Relaxed point defects in ScInTe3 (Cmc21)

Each is one defect in a periodic cell, named by the atoms that it adds and removes. Nearby atoms may have rearranged, and its site needn't be the most stable one. Unless it was free, the lattice is the bulk crystal's, which may come from another functional.

One interstitial In atom (In11Sc10Te30, charge +1), relaxed in r2SCAN+rVV10:
51
Lattice="8.562 0 -7.0649 6.4215 10.9143 0 6.4215 -10.9143 7.0649" pbc="T T T"
In 12.718 8.095 -6.545
Te 10.686 2.398 -5.684
Te 14.901 9.514 -5.413
Te 12.79 5.728 -5
In 10.647 -0.109 -3.676
Sc 14.897 7.211 -3.55
Sc 10.685 7.275 -3.529
In 15.017 2.589 -3.023
In 6.358 2.658 -2.991
In 10.698 3.086 -2.982
Te 6.435 -2.188 -2.187
Te 8.561 8.686 -2.173
Te 14.969 -2.232 -2.137
Te 10.71 -2.615 -2.013
Te 4.271 1.255 -1.754
Te 8.62 1.447 -1.809
Te 12.755 1.405 -1.827
Te 17.1 1.232 -1.737
Te 12.837 -5.899 -1.604
Te 14.96 5.014 -1.562
Te 6.443 5.098 -1.534
Te 10.727 5.291 -1.318
Sc 14.943 -7.24 -0.05
Sc 4.312 3.654 -0.06
Sc 10.705 -7.268 -0.017
Sc 12.864 3.644 0.083
Sc 8.564 3.721 0.071
In 6.55 -2.691 0.501
In 8.568 8.212 0.513
In 14.975 -2.597 0.58
In 10.739 -2.569 0.733
Te 6.435 2.214 1.331
Te 12.836 -8.673 1.37
Te 10.695 2.223 1.374
Te 15.004 2.217 1.384
Te 4.345 -1.354 1.686
Te 17.153 -1.287 1.764
Te 8.554 -1.215 1.778
Te 12.888 -1.199 1.829
Te 6.475 -5.085 2.006
Te 10.69 -5.082 2.018
Te 14.96 -5.065 1.983
Te 8.541 5.841 2.052
Sc 4.359 -3.689 3.509
Sc 8.573 -3.614 3.539
Sc 12.842 -3.641 3.521
In 8.536 -8.317 4.104
In 10.701 2.524 4.099
Te 10.706 -2.247 4.914
Te 12.851 1.232 5.349
Te 8.57 -5.847 5.499

One interstitial In atom (In11Sc10Te30, charge +2, atomic moments summing to 0.7 μB), relaxed in r2SCAN+rVV10:
51
Lattice="8.562 0 -7.0649 6.4215 10.9143 0 6.4215 -10.9143 7.0649" pbc="T T T"
Te 10.697 2.377 -5.604
Te 8.52 -1.38 -5.386
Te 12.786 5.766 -5.062
In 10.667 -0.094 -3.646
Sc 14.879 7.18 -3.56
Sc 10.681 7.29 -3.539
In 6.35 2.63 -3.011
In 15.031 2.576 -3.045
In 10.698 3.115 -2.932
Te 6.443 -2.182 -2.187
Te 8.559 8.691 -2.181
Te 10.692 -2.569 -2.05
Te 14.964 -2.23 -2.14
Te 12.755 1.38 -1.852
Te 4.266 1.234 -1.751
Te 8.635 1.397 -1.847
Te 17.096 1.228 -1.734
Te 12.831 -5.887 -1.588
Te 14.94 5 -1.576
Te 6.46 5.061 -1.549
Te 10.723 5.317 -1.303
Sc 4.335 3.632 -0.075
Sc 10.692 -7.27 -0.012
Sc 14.925 -7.252 -0.044
Sc 12.843 3.647 0.085
Sc 8.585 3.693 0.075
In 6.579 -2.666 0.504
In 19.108 -2.749 0.521
In 8.559 8.187 0.498
In 14.975 -2.598 0.578
In 10.727 -2.523 0.721
Te 6.442 2.191 1.311
Te 12.825 -8.699 1.355
Te 10.704 2.209 1.387
Te 14.989 2.227 1.378
Te 4.312 -1.353 1.687
Te 8.551 -1.2 1.821
Te 12.891 -1.198 1.827
Te 17.13 -1.248 1.781
Te 6.486 -5.065 2.002
Te 14.97 -5.069 1.979
Te 10.688 -5.05 1.992
Te 8.544 5.826 2.046
Sc 4.372 -3.704 3.504
Sc 12.85 -3.65 3.514
Sc 8.587 -3.621 3.572
In 8.531 -8.334 4.101
In 10.697 2.53 4.115
Te 10.731 -2.232 4.918
Te 12.851 1.229 5.365
Te 8.566 -5.875 5.515

Te in place of one Sc atom (In10Sc9Te31, charge +1), relaxed in r2SCAN+rVV10:
50
Lattice="8.562 0 -7.0649 6.4215 10.9143 0 6.4215 -10.9143 7.0649" pbc="T T T"
In 12.87 8.32 -6.483
Te 10.791 2.167 -5.673
Te 8.596 -1.251 -5.281
Te 12.838 5.859 -5.075
Sc 15.004 7.277 -3.551
Sc 10.761 7.32 -3.512
In 6.451 2.613 -2.964
In 14.964 2.6 -2.963
In 10.686 2.659 -2.948
Te 8.505 8.689 -2.203
Te 10.716 -2.27 -2.139
Te 14.969 -2.253 -2.133
Te 6.465 -2.236 -2.134
Te 4.321 1.253 -1.756
Te 8.58 1.264 -1.761
Te 12.818 1.265 -1.77
Te 17.092 1.228 -1.744
Te 12.732 -5.887 -1.581
Te 6.466 5.068 -1.553
Te 14.946 5.063 -1.562
Te 10.71 5.097 -1.525
Sc 10.606 -7.267 -0.04
Sc 12.828 3.641 0.004
Sc 4.379 3.668 -0.027
Sc 8.588 3.65 0.011
Te 14.985 -7.323 0.109
In 8.576 8.318 0.521
In 6.443 -2.601 0.582
In 10.704 -2.58 0.579
In 14.991 -2.54 0.586
Te 12.764 -8.774 1.369
Te 6.443 2.23 1.388
Te 10.703 2.219 1.38
Te 14.962 2.207 1.385
Te 4.287 -1.255 1.765
Te 8.57 -1.236 1.799
Te 12.834 -1.236 1.824
Te 17.164 -1.227 1.796
Te 6.413 -5.062 1.999
Te 10.662 -5.064 1.972
Te 8.559 5.868 1.97
Te 14.983 -4.967 2.059
Sc 4.282 -3.633 3.521
Sc 8.537 -3.623 3.522
Sc 12.76 -3.648 3.525
In 8.599 -8.311 4.098
In 10.661 2.564 4.096
Te 10.686 -2.236 4.93
Te 12.864 1.222 5.339
Te 8.671 -5.858 5.498

Te in place of one In atom (In9Sc10Te31, charge +1), relaxed in r2SCAN+rVV10:
50
Lattice="8.562 0 -7.0649 6.4215 10.9143 0 6.4215 -10.9143 7.0649" pbc="T T T"
In 12.929 8.242 -6.584
Te 10.7 2.204 -5.628
Te 8.531 -1.242 -5.294
Te 12.833 5.853 -5.062
Sc 14.969 7.275 -3.536
Sc 10.65 7.15 -3.45
In 6.398 2.631 -2.937
In 10.675 2.624 -2.916
In 14.954 2.641 -2.928
Te 14.994 -1.918 -2.417
Te 6.374 -2.228 -2.213
Te 10.703 -2.205 -2.204
Te 8.568 8.698 -2.174
Te 4.23 1.309 -1.74
Te 8.535 1.266 -1.721
Te 12.832 1.293 -1.695
Te 17.145 1.343 -1.739
Te 12.877 -5.727 -1.456
Te 14.986 5.101 -1.518
Te 6.396 5.041 -1.43
Te 10.728 5.047 -1.435
Sc 10.698 -7.239 0.031
Sc 14.97 -7.264 0.126
Sc 4.252 3.628 0.069
Sc 8.575 3.602 0.063
Sc 12.885 3.654 0.053
Te 15.032 -3.023 0.168
In 10.698 -2.718 0.482
In 6.45 -2.548 0.523
In 8.56 8.349 0.549
Te 12.783 -8.721 1.413
Te 6.413 2.23 1.431
Te 15 2.263 1.445
Te 13.076 -1.505 1.546
Te 10.752 2.249 1.462
Te 16.972 -1.484 1.564
Te 4.298 -1.214 1.741
Te 8.662 -1.233 1.71
Te 10.698 -5.08 2.033
Te 6.436 -5 1.984
Te 8.549 5.885 1.974
Te 14.984 -5.361 2.358
Sc 4.27 -3.615 3.47
Sc 8.586 -3.603 3.501
Sc 12.907 -3.772 3.613
In 8.517 -8.206 4.151
In 10.725 2.722 4.158
Te 10.764 -2.212 4.835
Te 12.832 1.325 5.358
Te 8.52 -5.747 5.613

Sc in place of one Te atom (In10Sc11Te29, charge +1), loosely relaxed in r2SCAN+rVV10:
50
Lattice="8.562 0 -7.0649 6.4215 10.9143 0 6.4215 -10.9143 7.0649" pbc="T T T"
In 12.786 8.456 -6.428
Te 10.703 2.422 -5.551
Te 8.541 -1.095 -5.103
Te 12.815 5.931 -5.149
Sc 10.585 7.182 -3.571
Sc 14.922 7.168 -3.611
In 14.989 2.594 -2.987
In 10.326 1.933 -2.773
In 6.767 1.952 -2.711
Te 15.086 -2.211 -2.174
Te 6.367 -2.29 -2.13
Te 10.726 -2.319 -2.131
Te 8.534 8.622 -2.091
Sc 8.57 -0.414 -1.93
Te 17.138 1.284 -1.764
Te 10.64 4.843 -1.754
Te 4.179 1.186 -1.671
Te 12.945 1.258 -1.69
Te 6.41 4.815 -1.702
Te 12.861 -5.822 -1.562
Te 15.017 5.093 -1.608
Sc 12.84 3.698 -0.152
Sc 10.734 -7.273 0.02
Sc 4.269 3.559 -0.04
Sc 8.559 3.963 0.044
Sc 14.924 -7.368 0.077
In 14.984 -2.491 0.576
In 8.616 8.578 0.639
In 10.741 -2.481 0.656
In 6.456 -2.413 0.658
Te 8.629 -0.679 1.106
Te 6.503 2.395 1.336
Te 10.681 2.487 1.333
Te 14.945 2.344 1.368
Te 12.776 -8.504 1.533
Te 14.919 -4.977 1.913
Te 6.515 -4.923 1.902
Te 12.872 -1.201 1.876
Te 17.082 -1.18 1.888
Te 4.339 -1.092 1.914
Te 10.628 -4.949 1.961
Te 8.612 6.058 1.961
Sc 4.436 -3.619 3.513
Sc 12.83 -3.722 3.608
Sc 8.6 -3.834 3.762
In 8.571 -8.353 4.093
In 10.695 2.616 4.094
Te 10.706 -2.25 4.943
Te 12.813 1.26 5.297
Te 8.523 -5.915 5.609

Sc in place of one Te atom (In10Sc11Te29, charge +3), loosely relaxed in r2SCAN+rVV10:
50
Lattice="8.562 0 -7.0649 6.4215 10.9143 0 6.4215 -10.9143 7.0649" pbc="T T T"
In 13.083 8.297 -6.415
Te 10.686 2.177 -5.597
Te 8.778 -1.32 -5.311
Te 12.901 5.826 -5.018
Sc 15.12 7.288 -3.525
Sc 10.898 7.085 -3.446
In 6.489 2.444 -2.998
In 10.678 2.484 -2.862
In 14.963 2.552 -2.925
Te 6.458 -2.303 -2.093
Te 14.924 -2.266 -2.097
Te 10.803 -2.227 -2.094
Te 4.129 1.235 -1.859
Te 17.1 1.168 -1.691
Te 12.951 -5.949 -1.572
Te 8.538 1.159 -1.639
Te 12.865 1.211 -1.645
Te 6.352 4.883 -1.52
Te 10.623 4.991 -1.481
Te 15.015 5 -1.509
Sc 10.829 -7.293 -0.105
In 8.591 8.181 -0.14
Sc 12.767 3.658 -0.016
Sc 4.248 3.569 0.139
Sc 15 -7.259 0.173
Sc 8.516 3.575 0.153
In 10.502 -2.679 0.564
In 14.978 -2.731 0.596
In 6.393 -2.591 0.648
Te 12.863 -8.773 1.345
Te 6.362 2.124 1.425
Te 10.72 2.129 1.393
Te 15.01 2.302 1.49
Te 4.156 -1.374 1.71
Te 8.547 -1.238 1.892
Te 8.542 5.858 1.937
Te 6.469 -5.107 2.023
Te 10.661 -5.108 2.017
Te 12.866 -1.406 1.964
Te 17.09 -1.389 1.957
Te 14.979 -5.067 2.219
Sc 14.977 0.102 3.292
Sc 4.24 -3.697 3.426
Sc 12.662 -3.864 3.626
Sc 8.501 -3.618 3.608
In 10.653 2.497 4.095
In 8.527 -7.838 4.189
Te 10.723 -2.243 5.012
Te 12.993 1.232 5.248
Te 8.568 -5.67 5.808

Sc in place of one Te atom (In10Sc11Te29, charge +5), loosely relaxed in r2SCAN+rVV10:
50
Lattice="8.562 0 -7.0649 6.4215 10.9143 0 6.4215 -10.9143 7.0649" pbc="T T T"
In 12.932 8.414 -6.475
Te 10.535 2.9 -5.505
Te 8.681 -1.138 -5.384
Te 12.946 5.954 -5.099
Sc 15.103 7.414 -3.567
Sc 8.545 3.73 -3.452
Sc 11.067 7.359 -3.363
In 11.044 1.949 -2.953
In 15.101 2.676 -2.982
In 5.994 2 -2.892
Te 8.563 8.277 -2.291
Te 14.994 -2.276 -2.18
Te 10.777 -2.104 -2.172
Te 6.604 -2.062 -2.106
Te 10.665 4.803 -1.779
Te 6.445 4.852 -1.772
Te 8.527 1.34 -1.747
Te 17.163 1.313 -1.671
Te 12.868 -5.885 -1.625
Te 13.16 1.124 -1.588
Te 14.915 5.126 -1.584
Te 3.93 1.088 -1.457
Sc 14.94 -7.493 -0.428
Sc 10.642 -7.116 -0.091
Sc 12.909 3.626 0.043
Sc 4.316 3.735 0.004
Sc 8.553 3.696 0.165
In 10.633 -2.474 0.531
In 15.009 -1.923 0.485
In 8.59 8.281 0.477
In 6.442 -2.501 0.608
Te 10.713 2.207 1.302
Te 6.365 2.232 1.371
Te 15.088 2.223 1.362
Te 12.963 -8.064 1.587
Te 4.233 -1.208 1.731
Te 8.55 -1.148 1.834
Te 6.365 -5.012 1.918
Te 10.658 -4.944 1.93
Te 12.778 -1.236 1.898
Te 17.236 -1.23 1.941
Te 8.567 5.878 2.014
Sc 8.487 -3.629 3.434
Sc 4.264 -3.574 3.494
Sc 12.489 -3.53 3.672
In 10.671 2.546 4.023
In 8.467 -8.363 4.062
Te 10.496 -2.141 4.967
Te 12.784 1.049 5.191
Te 8.543 -5.904 5.478

Sc in place of one Te atom (In10Sc11Te29, charge -1), loosely relaxed in r2SCAN+rVV10:
50
Lattice="8.562 0 -7.0649 6.4215 10.9143 0 6.4215 -10.9143 7.0649" pbc="T T T"
In 12.884 8.333 -6.517
Te 10.718 2.402 -5.491
Te 8.581 -1.207 -5.28
Te 12.864 5.872 -5.132
Sc 10.719 7.345 -3.606
Sc 12.818 -3.609 -3.483
Sc 14.947 7.26 -3.544
In 14.911 2.542 -3.178
In 6.855 1.918 -2.601
In 10.227 2.459 -2.642
Te 14.99 -2.241 -2.159
Te 6.473 -2.108 -2.161
Te 8.544 8.664 -2.189
Te 10.608 -2.09 -2.143
Te 17.059 1.249 -1.789
Te 12.769 1.354 -1.774
Te 6.341 4.908 -1.763
Te 4.134 1.225 -1.745
Te 12.855 -5.898 -1.593
Te 15.074 5.039 -1.619
Te 10.856 5.238 -1.62
Sc 8.692 0.816 -0.441
Sc 8.616 4.037 -0.26
Sc 4.227 3.58 -0.101
Sc 12.907 3.728 -0.148
Sc 10.759 -7.347 0.004
Sc 14.961 -7.367 0.068
In 6.351 -2.663 0.531
In 10.769 -2.67 0.538
In 8.585 8.401 0.537
In 15.023 -2.509 0.577
Te 6.675 2.293 1.023
Te 10.63 2.353 1.188
Te 14.936 2.264 1.327
Te 12.856 -8.503 1.576
Te 8.566 -1.244 1.695
Te 17.192 -1.16 1.742
Te 4.314 -1.218 1.806
Te 12.83 -1.25 1.784
Te 15.011 -4.981 1.93
Te 6.402 -5.05 2.013
Te 10.658 -5.062 1.962
Te 8.558 5.939 1.967
Sc 12.85 -3.709 3.529
Sc 8.567 -3.692 3.577
In 8.528 -8.305 4.045
In 10.618 2.531 4.013
Te 10.713 -2.27 4.888
Te 12.804 1.274 5.263
Te 8.525 -5.864 5.517

Sc in place of one Te atom (In10Sc11Te29, charge +2, atomic moments summing to 0.6 μB), relaxed in r2SCAN+rVV10:
50
Lattice="8.562 0 -7.0649 6.4215 10.9143 0 6.4215 -10.9143 7.0649" pbc="T T T"
In 12.776 8.452 -6.428
Te 10.693 2.31 -5.613
Te 8.545 -1.136 -5.09
Te 12.789 5.922 -5.139
Sc 14.912 7.132 -3.601
Sc 10.568 7.214 -3.593
In 14.926 2.552 -2.949
In 6.837 2.167 -2.755
In 10.269 2.172 -2.836
Te 15.09 -2.202 -2.173
Te 6.372 -2.309 -2.123
Te 10.717 -2.349 -2.124
Te 8.54 8.666 -2.097
Sc 8.57 -0.46 -1.969
Te 4.317 1.199 -1.675
Te 12.782 1.252 -1.701
Te 17.107 1.262 -1.746
Te 6.429 4.871 -1.661
Te 10.627 4.899 -1.717
Te 12.856 -5.838 -1.562
Te 15.004 5.062 -1.592
Sc 12.83 3.706 -0.109
Sc 14.923 -7.369 0.035
Sc 10.73 -7.273 0.019
Sc 4.281 3.591 -0.006
Sc 8.557 3.964 0.106
In 14.992 -2.509 0.569
In 8.637 8.559 0.632
In 10.741 -2.475 0.666
In 6.466 -2.419 0.669
Te 8.627 -0.657 1.06
Te 10.677 2.472 1.346
Te 14.947 2.323 1.354
Te 6.49 2.402 1.372
Te 12.804 -8.549 1.511
Te 14.928 -5.003 1.907
Te 6.524 -4.932 1.917
Te 12.885 -1.199 1.866
Te 17.079 -1.17 1.881
Te 4.346 -1.101 1.919
Te 10.636 -4.95 1.967
Te 8.621 6.057 1.99
Sc 4.45 -3.62 3.519
Sc 12.844 -3.692 3.581
Sc 8.607 -3.84 3.773
In 8.614 -8.427 4.087
In 10.674 2.591 4.107
Te 10.717 -2.259 4.947
Te 12.818 1.23 5.284
Te 8.536 -5.964 5.576

Sc in place of one Te atom (In10Sc11Te29, charge +4, atomic moments summing to 0.7 μB), loosely relaxed in r2SCAN+rVV10:
50
Lattice="8.562 0 -7.0649 6.4215 10.9143 0 6.4215 -10.9143 7.0649" pbc="T T T"
In 12.908 8.397 -6.464
Te 10.584 2.66 -5.622
Te 8.655 -1.155 -5.372
Te 12.903 5.93 -5.097
Sc 15.087 7.384 -3.575
Sc 8.654 3.505 -3.496
Sc 11.025 7.307 -3.335
In 15.088 2.718 -2.985
In 11.057 1.893 -2.913
In 5.974 2.017 -2.865
Te 8.552 8.311 -2.267
Te 14.991 -2.262 -2.202
Te 10.763 -2.098 -2.184
Te 6.572 -2.097 -2.114
Te 6.486 4.82 -1.836
Te 10.668 4.802 -1.767
Te 8.446 1.257 -1.701
Te 17.166 1.341 -1.701
Te 12.878 -5.841 -1.6
Te 14.952 5.155 -1.561
Te 3.876 1.12 -1.482
Te 13.205 1.169 -1.511
Sc 14.978 -7.431 -0.347
Sc 10.685 -7.124 -0.073
Sc 4.264 3.738 -0.034
Sc 12.904 3.672 0.028
Sc 8.54 3.676 0.106
In 10.646 -2.468 0.523
In 15 -1.923 0.463
In 8.582 8.289 0.492
In 6.439 -2.468 0.61
Te 10.719 2.246 1.309
Te 6.352 2.272 1.378
Te 15.087 2.272 1.38
Te 12.954 -8.226 1.554
Te 4.229 -1.193 1.74
Te 8.565 -1.122 1.816
Te 6.375 -4.978 1.919
Te 10.686 -4.939 1.925
Te 12.786 -1.244 1.908
Te 17.207 -1.262 1.955
Te 8.555 5.874 1.991
Sc 8.511 -3.604 3.426
Sc 4.249 -3.582 3.491
Sc 12.513 -3.553 3.695
In 10.679 2.601 4.03
In 8.456 -8.243 4.07
Te 10.528 -2.123 4.973
Te 12.791 1.137 5.187
Te 8.54 -5.791 5.494

In in place of one Te atom (In11Sc10Te29, charge +1), relaxed in r2SCAN+rVV10:
50
Lattice="8.562 0 -7.0649 6.4215 10.9143 0 6.4215 -10.9143 7.0649" pbc="T T T"
In 12.84 8.335 -6.482
Te 10.713 2.238 -5.733
Te 8.543 -1.215 -5.229
Te 12.816 5.871 -5.071
Sc 10.658 7.299 -3.559
Sc 12.893 -3.593 -3.471
Sc 14.895 7.282 -3.507
In 14.834 2.541 -3.016
In 7.006 2.663 -2.974
In 10.105 2.695 -3.024
Te 8.579 8.747 -2.152
Te 10.628 -2.252 -2.07
Te 15.026 -2.257 -2.115
Te 6.41 -2.232 -2.06
Te 4.589 1.37 -1.855
Te 12.498 1.38 -1.888
Te 17.03 1.228 -1.81
Te 12.82 -5.902 -1.617
Te 14.97 5.023 -1.605
Te 6.448 5.116 -1.524
Te 10.653 5.142 -1.541
In 8.576 0.125 -0.98
Sc 14.974 -7.336 -0.071
Sc 12.797 3.683 -0.074
Sc 10.702 -7.307 -0.033
Sc 4.288 3.66 -0.027
Sc 8.55 3.968 0.155
In 10.749 -2.677 0.646
In 15.007 -2.575 0.606
In 8.566 8.435 0.568
In 6.374 -2.65 0.662
Te 14.932 2.25 1.301
Te 6.493 2.275 1.291
Te 10.609 2.268 1.262
Te 12.854 -8.642 1.366
Te 4.297 -1.204 1.847
Te 12.849 -1.24 1.793
Te 17.146 -1.207 1.804
Te 8.57 -1.288 1.855
Te 6.392 -5.096 2.027
Te 10.711 -5.117 2.01
Te 14.983 -5.06 1.959
Te 8.555 6.002 2.073
Sc 12.882 -3.641 3.54
Sc 8.588 -3.735 3.576
In 8.693 -8.394 4.037
In 10.637 2.525 4.036
Te 10.713 -2.292 4.924
Te 12.862 1.236 5.2
Te 8.567 -5.924 5.484

In in place of one Te atom (In11Sc10Te29, charge +3), relaxed in r2SCAN+rVV10:
50
Lattice="8.562 0 -7.0649 6.4215 10.9143 0 6.4215 -10.9143 7.0649" pbc="T T T"
In 12.815 8.338 -6.463
Te 10.608 2.159 -5.757
Te 8.554 -1.281 -5.217
Te 12.82 5.793 -5.007
Sc 14.927 7.238 -3.47
Sc 10.667 7.325 -3.509
In 11.335 3.289 -3.414
In 15.078 2.522 -3.04
Te 10.653 -2.262 -2.056
Te 6.451 -2.177 -2.09
Te 15.006 -2.214 -2.124
Te 8.573 8.735 -2.125
Te 4.326 1.351 -1.899
Te 12.743 1.388 -1.931
Te 17.115 1.159 -1.744
Te 12.8 -5.881 -1.634
Te 15.003 4.991 -1.591
Te 10.621 5.123 -1.468
Te 6.508 5.099 -1.448
In 8.738 0.209 -1.214
Sc 14.945 -7.192 -0.078
Sc 10.721 -7.335 -0.047
Sc 4.234 3.614 -0.034
Sc 12.864 3.651 -0.01
Sc 8.585 3.801 0.23
In 6.384 -2.64 0.623
In 15.005 -2.602 0.59
In 8.581 8.385 0.586
In 10.803 -2.695 0.66
Te 12.913 -8.746 1.338
Te 6.458 2.19 1.27
Te 10.696 2.196 1.31
Te 14.962 2.213 1.356
Te 8.6 -1.246 1.719
Te 12.874 -1.254 1.82
Te 4.299 -1.208 1.819
Te 17.128 -1.234 1.822
Te 6.419 -5.076 2.017
Te 14.979 -5.065 1.996
Te 10.683 -5.17 2.058
Te 8.569 5.93 2.058
Sc 4.354 -3.585 3.548
Sc 8.561 -3.651 3.557
Sc 12.878 -3.627 3.574
In 12.233 -7.697 3.724
In 8.434 -8.341 4.08
In 10.654 2.511 4.071
Te 10.713 -2.29 4.945
Te 12.786 1.213 5.357
Te 8.559 -5.859 5.497

In in place of one Te atom (In11Sc10Te29, charge -1), loosely relaxed in r2SCAN+rVV10:
50
Lattice="8.562 0 -7.0649 6.4215 10.9143 0 6.4215 -10.9143 7.0649" pbc="T T T"
In 12.86 8.335 -6.502
Te 10.701 2.383 -5.506
Te 8.586 -1.214 -5.282
Te 12.814 5.897 -5.074
Sc 15.003 7.246 -3.603
Sc 10.678 7.317 -3.537
In 14.988 2.606 -3.083
In 6.791 2.48 -2.697
In 10.285 2.589 -2.689
Te 14.973 -2.273 -2.159
Te 8.551 8.752 -2.175
Te 6.495 -2.206 -2.131
Te 10.69 -2.245 -2.141
Te 12.829 1.361 -1.854
Te 4.271 1.328 -1.753
Te 17.122 1.271 -1.82
Te 12.843 -5.871 -1.597
Te 15.039 5.066 -1.627
Te 6.329 5.193 -1.482
Te 10.784 5.297 -1.493
In 8.579 0.286 -1.143
Sc 8.586 3.667 -0.327
Sc 12.848 3.689 -0.132
Sc 10.751 -7.31 -0.016
Sc 4.244 3.642 -0.008
Sc 14.973 -7.316 0.056
In 8.578 8.339 0.532
In 6.394 -2.646 0.583
In 10.737 -2.646 0.59
In 15.006 -2.544 0.578
Te 6.507 2.263 1.236
Te 10.656 2.278 1.225
Te 14.954 2.286 1.33
Te 12.843 -8.536 1.521
Te 8.566 -1.27 1.791
Te 4.293 -1.239 1.784
Te 12.836 -1.238 1.781
Te 17.159 -1.191 1.776
Te 8.562 5.864 1.885
Te 6.437 -5.083 1.989
Te 10.691 -5.071 1.984
Te 14.979 -5.002 1.978
Sc 4.278 -3.665 3.493
Sc 8.565 -3.696 3.569
Sc 12.844 -3.659 3.574
In 10.69 2.597 3.987
In 8.575 -8.303 4.061
Te 10.675 -2.232 4.906
Te 12.826 1.295 5.265
Te 8.523 -5.86 5.538

In in place of one Te atom (In11Sc10Te29, charge +2, atomic moments summing to 0.6 μB), relaxed in r2SCAN+rVV10:
50
Lattice="8.562 0 -7.0649 6.4215 10.9143 0 6.4215 -10.9143 7.0649" pbc="T T T"
In 12.817 8.391 -6.46
Te 10.684 2.226 -5.731
Te 8.538 -1.205 -5.194
Te 12.797 5.894 -5.086
Sc 10.642 7.321 -3.571
Sc 12.907 -3.587 -3.49
Sc 14.882 7.245 -3.527
In 14.884 2.537 -3.013
In 10.272 2.654 -3.006
In 6.876 2.615 -2.944
Te 10.612 -2.28 -2.053
Te 6.427 -2.218 -2.058
Te 15.035 -2.23 -2.142
Te 8.57 8.733 -2.138
Te 12.584 1.329 -1.853
Te 17.061 1.221 -1.779
Te 4.505 1.332 -1.806
Te 12.809 -5.89 -1.611
Te 14.967 5.016 -1.6
Te 10.635 5.107 -1.557
Te 6.468 5.08 -1.529
In 8.63 0.027 -1.18
Sc 14.966 -7.303 -0.081
Sc 12.802 3.674 -0.067
Sc 10.702 -7.301 -0.016
Sc 4.288 3.662 -0.019
Sc 8.556 3.936 0.179
In 15 -2.548 0.586
In 8.555 8.448 0.588
In 10.757 -2.676 0.677
In 6.35 -2.632 0.67
Te 6.481 2.27 1.296
Te 10.624 2.258 1.266
Te 14.935 2.252 1.31
Te 12.881 -8.664 1.382
Te 8.562 -1.198 1.735
Te 12.851 -1.22 1.801
Te 17.116 -1.17 1.817
Te 14.984 -5.033 1.943
Te 4.281 -1.185 1.859
Te 6.401 -5.082 2.024
Te 10.702 -5.115 2.026
Te 8.561 6.004 2.069
Sc 12.882 -3.633 3.527
Sc 8.587 -3.706 3.575
In 8.658 -8.388 4.042
In 10.64 2.532 4.04
Te 10.723 -2.305 4.932
Te 12.847 1.238 5.223
Te 8.575 -5.911 5.477

In in place of one Sc atom (In11Sc9Te30, charge -2), relaxed in r2SCAN+rVV10:
50
Lattice="8.562 0 -7.0649 6.4215 10.9143 0 6.4215 -10.9143 7.0649" pbc="T T T"
In 12.873 8.324 -6.486
Te 10.924 2.18 -5.633
Te 8.571 -1.203 -5.267
Te 12.846 5.876 -5.076
Sc 10.665 7.304 -3.573
Sc 12.836 -3.696 -3.498
Sc 14.953 7.296 -3.545
In 6.383 2.623 -2.992
In 10.698 2.641 -2.969
In 14.967 2.607 -2.947
Te 6.403 -2.275 -2.123
Te 14.976 -2.285 -2.134
Te 10.693 -2.248 -2.148
Te 8.548 8.705 -2.134
Te 17.096 1.236 -1.755
Te 8.544 1.295 -1.777
Te 4.289 1.253 -1.727
Te 12.833 1.278 -1.725
Te 12.683 -5.86 -1.596
Te 6.485 5.079 -1.566
Te 14.941 5.086 -1.566
Te 10.712 5.096 -1.546
In 15.015 -7.396 0.046
Sc 10.634 -7.276 -0.024
Sc 4.368 3.644 -0.013
Sc 8.575 3.677 -0.018
Sc 12.828 3.666 -0.001
In 6.454 -2.618 0.603
In 10.722 -2.592 0.567
In 14.988 -2.598 0.591
In 8.582 8.384 0.576
Te 12.67 -8.725 1.393
Te 6.5 2.264 1.399
Te 10.685 2.276 1.372
Te 14.936 2.28 1.394
Te 4.329 -1.264 1.822
Te 8.59 -1.281 1.831
Te 12.852 -1.223 1.791
Te 17.145 -1.226 1.768
Te 8.528 5.908 1.945
Te 6.419 -5.078 2.02
Te 10.694 -5.042 1.964
Te 14.983 -5.008 2.037
Sc 12.873 -3.649 3.5
Sc 8.578 -3.708 3.585
In 8.529 -8.323 4.135
In 10.69 2.593 4.114
Te 10.724 -2.266 4.93
Te 12.812 1.107 5.141
Te 8.728 -5.851 5.499

In in place of one Sc atom (In11Sc9Te30, charge -1, atomic moments summing to 0.6 μB), relaxed in r2SCAN+rVV10:
50
Lattice="8.562 0 -7.0649 6.4215 10.9143 0 6.4215 -10.9143 7.0649" pbc="T T T"
In 12.868 8.337 -6.489
Te 10.855 2.197 -5.643
Te 8.577 -1.209 -5.271
Te 12.84 5.882 -5.082
Sc 10.685 7.301 -3.551
Sc 12.838 -3.688 -3.502
Sc 14.971 7.297 -3.544
In 6.389 2.615 -2.981
In 10.695 2.636 -2.957
In 14.963 2.609 -2.959
Te 6.419 -2.258 -2.126
Te 10.706 -2.252 -2.144
Te 14.982 -2.289 -2.127
Te 8.556 8.692 -2.137
Te 17.099 1.243 -1.766
Te 8.546 1.288 -1.77
Te 4.279 1.254 -1.735
Te 12.831 1.27 -1.737
Te 12.758 -5.87 -1.578
Te 6.453 5.076 -1.566
Te 14.947 5.08 -1.565
Te 10.713 5.093 -1.543
Sc 10.644 -7.265 -0.035
Sc 4.351 3.654 -0.015
Sc 8.573 3.673 -0.017
Sc 12.831 3.658 0
In 15.001 -7.41 0.082
In 6.446 -2.611 0.594
In 10.716 -2.592 0.573
In 14.993 -2.592 0.595
In 8.582 8.364 0.578
Te 12.713 -8.721 1.389
Te 6.472 2.259 1.387
Te 10.686 2.258 1.366
Te 14.96 2.257 1.377
Te 4.32 -1.265 1.819
Te 8.581 -1.274 1.821
Te 12.85 -1.225 1.79
Te 17.144 -1.224 1.779
Te 6.421 -5.072 2.005
Te 10.703 -5.051 1.969
Te 14.99 -5.017 2.022
Te 8.536 5.889 1.962
Sc 12.867 -3.64 3.506
Sc 8.577 -3.692 3.572
In 8.545 -8.319 4.106
In 10.681 2.599 4.094
Te 10.722 -2.263 4.925
Te 12.82 1.179 5.21
Te 8.651 -5.868 5.505
